Relaxed structures: R-3m Sr3V2O8(01-12) on P42/mnm MgH2(100)

1 cell of Sr3V2O8(01-12) on 3 of MgH2(100), with [2-1-10] along [01-1]; the film is strained by +1.5% and −5.0% in the plane and +1.6% along its normal. The learned potential PET-MAD placed the film on the substrate, for up to three pairs of terminations. DFT then relaxed up to 6 Å on each side of the interface, with the rest of the substrate held and the rest of the film rigid, and the same atoms of each slab alone.

The interface (54 H, 27 Mg, 40 O, 15 Sr and 10 V atoms), relaxed in r2SCAN+rVV10:
146
Lattice="2.9877 4.4675 0 -5.9754 4.4675 0 0 0 56" pbc="T T F"
H -4.485 5.125 6.845
H -1.498 5.125 6.845
H 1.49 5.125 6.845
Mg -0.003 0.104 7.811
Mg -2.99 4.572 7.811
Mg -0.003 4.572 7.811
H -4.484 3.487 8.644
H -1.496 3.487 8.644
H 1.492 3.488 8.644
H 0.001 1.291 9.272
H -2.987 5.758 9.272
H 0 5.758 9.272
Mg -1.492 2.234 10.083
Mg -4.48 6.702 10.083
Mg -1.492 6.702 10.083
H -2.986 3.107 10.953
H 0.002 3.107 10.953
H -2.986 7.575 10.953
H -4.481 5.345 11.453
H -1.493 5.345 11.453
H 1.495 5.345 11.453
Mg 0 0 12.304
Mg -2.988 4.468 12.304
Mg 0 4.468 12.304
H -4.481 3.595 13.176
H -1.494 3.595 13.176
H 1.494 3.596 13.176
H 0 1.362 13.666
H -2.988 5.829 13.666
H 0 5.829 13.666
Mg -1.494 2.234 14.538
Mg 1.494 2.234 14.538
Mg -1.494 6.701 14.538
H -2.988 3.106 15.41
H 0 3.106 15.41
H -2.988 7.573 15.41
H -4.482 5.34 15.899
H -1.494 5.34 15.899
H 1.494 5.34 15.899
Mg 0 0 16.771
Mg -2.988 4.468 16.771
Mg 0 4.468 16.771
H -4.481 3.595 17.643
H -1.494 3.595 17.643
H 1.494 3.596 17.643
H 0 1.362 18.133
H -2.988 5.829 18.133
H 0 5.829 18.133
Mg -1.494 2.234 19.005
Mg 1.494 2.234 19.005
Mg -1.494 6.701 19.005
H -2.988 3.106 19.877
H 0 3.106 19.877
H -2.988 7.573 19.877
H -4.482 5.34 20.367
H -1.494 5.34 20.367
H 1.494 5.34 20.367
Mg -2.984 4.449 21.25
Mg -0.003 4.473 21.239
Mg -2.988 8.925 21.228
H -4.491 3.561 22.092
H -1.48 3.562 22.082
H 1.49 3.567 22.051
H -0.011 1.319 22.622
H 0.013 5.79 22.647
H -2.989 5.784 22.658
Mg 1.475 2.254 23.415
Mg -1.48 2.222 23.474
Mg -1.492 6.722 23.516
H -2.951 3.216 24.189
H 0.037 3.186 24.324
H -3.071 7.68 24.262
H -4.588 5.597 24.992
H -1.479 5.555 24.974
H -1.218 1.224 25.157
Mg -2.948 4.536 25.529
Mg -3.095 8.728 25.834
Mg -0.057 2.599 26.157
H -4.433 3.503 26.215
H -1.69 3.361 26.547
H 1.302 3.718 26.858
O -2.934 5.481 27.285
Sr -0.534 6.149 27.34
O 0.215 1.106 27.494
V -4.243 5.195 28.325
O -4.499 3.615 28.933
O -0.645 4.499 29.191
O -2.088 2.089 29.404
Sr 1.813 4.228 29.433
O -3.99 6.218 29.642
V -1.316 3.347 30.247
Sr -1.218 6.604 31.015
O -2.456 4.15 31.25
O -0.109 2.733 31.259
O -3.183 8.272 31.661
Sr -4.356 5.665 32.067
O 0.48 5.388 32.308
V 1.762 4.468 32.911
O -3.859 3.607 33.54
O -2.429 5.831 33.618
Sr -1.348 3.43 33.733
O -0.261 1.039 33.865
O 1.163 3.268 33.947
V -1.471 6.873 34.575
O -0.18 6.038 35.286
Sr -4.364 5.718 35.543
O -2.463 7.553 35.799
O -0.425 2.807 36.105
Sr 1.482 4.644 36.367
O -2.704 4.332 36.639
V -1.41 3.488 37.335
O -5.601 4.851 38.043
O -4.043 7.095 37.964
Sr -1.531 6.919 38.157
O -0.445 4.527 38.29
O -2.009 2.289 38.371
V -4.642 5.894 38.999
O -3.351 5.059 39.711
Sr 1.427 4.739 39.968
O 0.341 2.106 40.224
O -0.609 6.295 40.53
Sr -1.689 3.665 40.792
O -2.887 7.82 41.064
V -1.594 6.976 41.76
O -1.239 1.648 42.389
O 0.191 3.872 42.468
Sr -4.703 5.939 42.582
O -3.616 3.547 42.714
O -2.193 5.777 42.796
V 1.149 4.914 43.424
O 2.402 4.012 44.111
Sr -1.744 3.753 44.388
O 0.17 5.67 44.622
O -3.895 5.173 44.973
Sr -1.885 7.126 45.211
O -0.087 2.383 45.541
V -4.795 5.942 46.226
O -1.576 5.043 46.664
Sr 1.01 4.832 46.858
O -3.735 7.027 46.996
O -5.411 4.752 47.265
O -2.885 2.653 47.444
V -1.887 3.988 47.998
O -0.355 3.567 48.52
Sr -1.979 7.214 48.669
O -2.733 4.863 49.184

The strained slab of R-3m Sr3V2O8(01-12) alone (40 O, 15 Sr and 10 V atoms), relaxed in r2SCAN+rVV10:
65
Lattice="2.9877 4.4675 0 -5.9754 4.4675 0 0 0 35.84" pbc="T T F"
O -3.313 4.532 6.911
Sr -1.062 6.653 7.404
O 0.299 1.388 7.577
V -4.147 5.419 8.097
O -3.139 6.751 8.644
O -0.618 4.646 8.812
O -2.31 2.378 9.089
Sr 1.915 4.572 9.238
O -4.461 4.375 9.435
V -1.246 3.464 9.857
O 0.011 2.553 10.562
Sr -1.165 6.741 10.872
O -2.147 4.242 11.104
O -3.225 8.194 11.461
Sr -4.293 5.651 11.697
O 0.529 5.395 11.974
V 1.779 4.49 12.662
O -3.842 3.629 13.291
O -2.412 5.853 13.37
Sr -1.331 3.453 13.484
O -0.244 1.061 13.616
O 1.18 3.291 13.698
V -1.454 6.896 14.326
O -0.163 6.061 15.037
Sr -4.347 5.741 15.294
O -2.446 7.575 15.55
O -0.408 2.829 15.856
Sr 1.499 4.667 16.119
O -2.687 4.354 16.39
V -1.393 3.511 17.086
O -4.026 7.117 17.715
O -5.584 4.874 17.794
Sr -1.514 6.941 17.908
O -0.428 4.549 18.041
O -1.992 2.311 18.122
V -4.625 5.916 18.75
O -3.335 5.081 19.462
Sr 1.444 4.762 19.719
O 0.358 2.129 19.975
O -0.592 6.317 20.281
Sr -1.672 3.687 20.543
O -2.87 7.843 20.815
V -1.577 6.999 21.511
O -1.222 1.671 22.14
O 0.207 3.895 22.219
Sr -4.686 5.962 22.333
O -3.599 3.57 22.465
O -2.176 5.799 22.547
V 1.166 4.937 23.175
O 2.419 4.035 23.862
Sr -1.727 3.776 24.139
O 0.187 5.692 24.373
O -3.878 5.196 24.724
Sr -1.869 7.149 24.962
O -0.07 2.405 25.292
V -4.778 5.965 25.977
O -1.559 5.065 26.415
Sr 1.027 4.854 26.609
O -3.718 7.05 26.748
O -5.394 4.775 27.016
O -2.868 2.675 27.195
V -1.87 4.011 27.749
O -0.338 3.589 28.271
Sr -1.962 7.236 28.42
O -2.716 4.886 28.935
